Relaxed crystal structures

Hf3Ir5B2 (P4/mbm), relaxed in r2SCAN:
{"group": "P4/mbm", "cell": {"a": 9.235, "c": 3.376}, "sites": [["Hf", "4g", 0.1762, 0.6762, 0], ["Ir", "2c", 0, 0.5, 0.5], ["Ir", "8j", 0.0728, 0.2202, 0.5], ["Hf", "2a", 0, 0, 0], ["B", "4g", 0.3812, 0.8812, 0]]}

Mo2Ru5BeB2 (P4/mbm), relaxed in r2SCAN:
{"group": "P4/mbm", "cell": {"a": 9.08, "c": 2.859}, "sites": [["Mo", "4g", 0.1786, 0.6786, 0], ["Ru", "2c", 0, 0.5, 0.5], ["Ru", "8j", 0.0623, 0.2084, 0.5], ["Be", "2a", 0, 0, 0], ["B", "4g", 0.3714, 0.8714, 0]]}

W2Os5BeB2 (P4/mbm), relaxed in r2SCAN:
{"group": "P4/mbm", "cell": {"a": 9.183, "c": 2.858}, "sites": [["W", "4g", 0.1813, 0.6813, 0], ["Os", "2c", 0, 0.5, 0.5], ["Os", "8j", 0.0565, 0.2073, 0.5], ["Be", "2a", 0, 0, 0], ["B", "4g", 0.371, 0.871, 0]]}

W2Re5SiB2 (P4/mbm), relaxed in r2SCAN:
{"group": "P4/mbm", "cell": {"a": 9.304, "c": 2.945}, "sites": [["W", "4g", 0.1803, 0.6803, 0], ["Re", "2c", 0, 0.5, 0.5], ["Re", "8j", 0.0598, 0.2102, 0.5], ["Si", "2a", 0, 0, 0], ["B", "4g", 0.3725, 0.8725, 0]]}

W2ReOs4SiB2 (P4/mbm), relaxed in r2SCAN:
{"group": "P4/mbm", "cell": {"a": 9.294, "c": 2.892}, "sites": [["W", "4g", 0.1771, 0.6771, 0], ["Re", "2c", 0, 0.5, 0.5], ["Os", "8j", 0.0662, 0.2088, 0.5], ["Si", "2a", 0, 0, 0], ["B", "4g", 0.3748, 0.8748, 0]]}

W2ReOs4BeB2 (P4/mbm), relaxed in r2SCAN:
{"group": "P4/mbm", "cell": {"a": 9.19, "c": 2.869}, "sites": [["W", "4g", 0.1804, 0.6804, 0], ["Re", "2c", 0, 0.5, 0.5], ["Os", "8j", 0.0575, 0.2067, 0.5], ["Be", "2a", 0, 0, 0], ["B", "4g", 0.37, 0.87, 0]]}

W2ReOs4BeB2 (Cmc21), relaxed in r2SCAN:
{"group": "Cmc2_1", "cell": {"a": 7.533, "b": 13.273, "c": 4.872}, "sites": [["Os", "4a", 0, 0.5523, 0.318], ["Os", "8b", 0.6952, 0.2274, 0.2421], ["Os", "4a", 0, 0.8726, -0.0279], ["W", "8b", 0.1916, 0.0561, -0.0193], ["Re", "4a", 0, 0.6521, 0.8294], ["Be", "4a", 0, 0.8021, 0.5456], ["B", "8b", 0.2762, 0.1065, 0.5546]]}

W2ReOs4BeB2 (P2/m), relaxed in r2SCAN:
{"group": "P2/m", "cell": {"a": 9.198, "b": 2.867, "c": 9.184, "beta": 89.78}, "sites": [["W", "2m", 0.1828, 0, 0.6795], ["W", "2m", 0.3193, 0, 0.1817], ["Os", "1f", 0, 0.5, 0.5], ["Os", "1e", 0.5, 0.5, 0], ["Re", "2n", 0.055, 0.5, 0.2076], ["Os", "2n", 0.7928, 0.5, 0.0564], ["Os", "2n", 0.5572, 0.5, 0.2931], ["Os", "2n", 0.2945, 0.5, 0.4423], ["Be", "1a", 0, 0, 0], ["Be", "1g", 0.5, 0, 0.5], ["B", "2m", 0.3709, 0, 0.871], ["B", "2m", 0.1321, 0, 0.3735]]}
